Relaxed structures: Im-3m Ta(100) on P63/mmc Co(10-11)

3 cells of Ta(100) on 3 of Co(10-11), with [01-1] along [2-1-1-3]; the film is strained by +4.6% and −1.4% in the plane and −1.9% along its normal. The learned potential PET-MAD placed the film on the substrate, for up to three pairs of terminations. DFT then relaxed up to 6 Å on each side of the interface, with the rest of the substrate held and the rest of the film rigid, and the same atoms of each slab alone.

The interface (Co42Ta21), relaxed in r2SCAN+rVV10:
63
Lattice="1.2331 4.5369 0 -7.3988 0 0 0 0 36" pbc="T T F"
Co -6.166 3.588 6.507
Co -3.699 3.588 6.507
Co -1.233 3.588 6.507
Co -4.933 1.488 6.821
Co -2.466 1.488 6.821
Co 0 1.488 6.821
Co -6.166 0.057 8.391
Co -3.699 0.057 8.391
Co -1.233 0.057 8.391
Co -6.166 2.493 8.705
Co -3.699 2.493 8.705
Co -1.233 2.493 8.705
Co -4.933 1.062 10.275
Co -2.466 1.062 10.275
Co 0 1.062 10.275
Co -4.933 3.499 10.589
Co -2.466 3.499 10.589
Co 0 3.499 10.589
Co -6.166 2.068 12.16
Co -3.699 2.068 12.16
Co -1.233 2.068 12.16
Co -6.166 4.504 12.474
Co -3.699 4.504 12.474
Co -1.233 4.504 12.474
Co -4.928 3.097 14.003
Co -2.456 3.093 14.022
Co 0.007 3.064 14.067
Co -3.7 0.946 14.385
Co -6.165 0.975 14.37
Co -1.223 0.962 14.354
Co -3.721 4.014 15.899
Co -1.186 4.034 15.944
Co -6.141 4.132 15.924
Co -2.408 1.948 16.182
Co -4.979 2.007 16.226
Co -0.011 1.938 16.356
Co -3.721 0.555 17.584
Co -1.235 0.512 17.894
Co -6.057 0.626 17.961
Co -3.576 2.875 18.046
Co -6.172 3.098 18.103
Co -1.319 2.999 18.311
Ta -2.976 0.688 19.874
Ta 0.063 1.744 19.926
Ta -4.663 3.497 20.086
Ta -2.27 2.805 21.476
Ta 0.494 4.188 21.514
Ta -5.162 1.204 21.638
Ta -2.873 0.466 23.157
Ta -0.051 1.966 23.172
Ta -4.549 3.487 23.2
Ta -5.15 1.216 24.806
Ta -2.273 2.729 24.806
Ta 0.604 4.241 24.806
Ta -2.888 0.461 26.441
Ta -0.011 1.974 26.441
Ta -4.532 3.486 26.441
Ta -5.154 1.216 28.093
Ta -2.276 2.728 28.093
Ta 0.601 4.24 28.093
Ta -2.895 0.46 29.496
Ta -0.017 1.972 29.496
Ta -4.539 3.485 29.496

The strained slab of Im-3m Ta(100) alone (Ta21), relaxed in r2SCAN+rVV10:
21
Lattice="1.2331 4.5369 0 -7.3988 0 0 0 0 22.4" pbc="T T F"
Ta -2.875 0.468 6.517
Ta 0.002 1.98 6.517
Ta -4.519 3.492 6.517
Ta -5.136 1.224 7.902
Ta -2.258 2.736 7.902
Ta 0.619 4.248 7.902
Ta -2.874 0.468 9.542
Ta 0.004 1.98 9.542
Ta -4.518 3.493 9.542
Ta -5.133 1.225 11.199
Ta -2.256 2.737 11.199
Ta 0.622 4.25 11.199
Ta -2.871 0.47 12.834
Ta 0.006 1.982 12.834
Ta -4.515 3.494 12.834
Ta -5.136 1.224 14.486
Ta -2.259 2.736 14.486
Ta 0.618 4.249 14.486
Ta -2.877 0.469 15.889
Ta 0 1.981 15.889
Ta -4.522 3.493 15.889
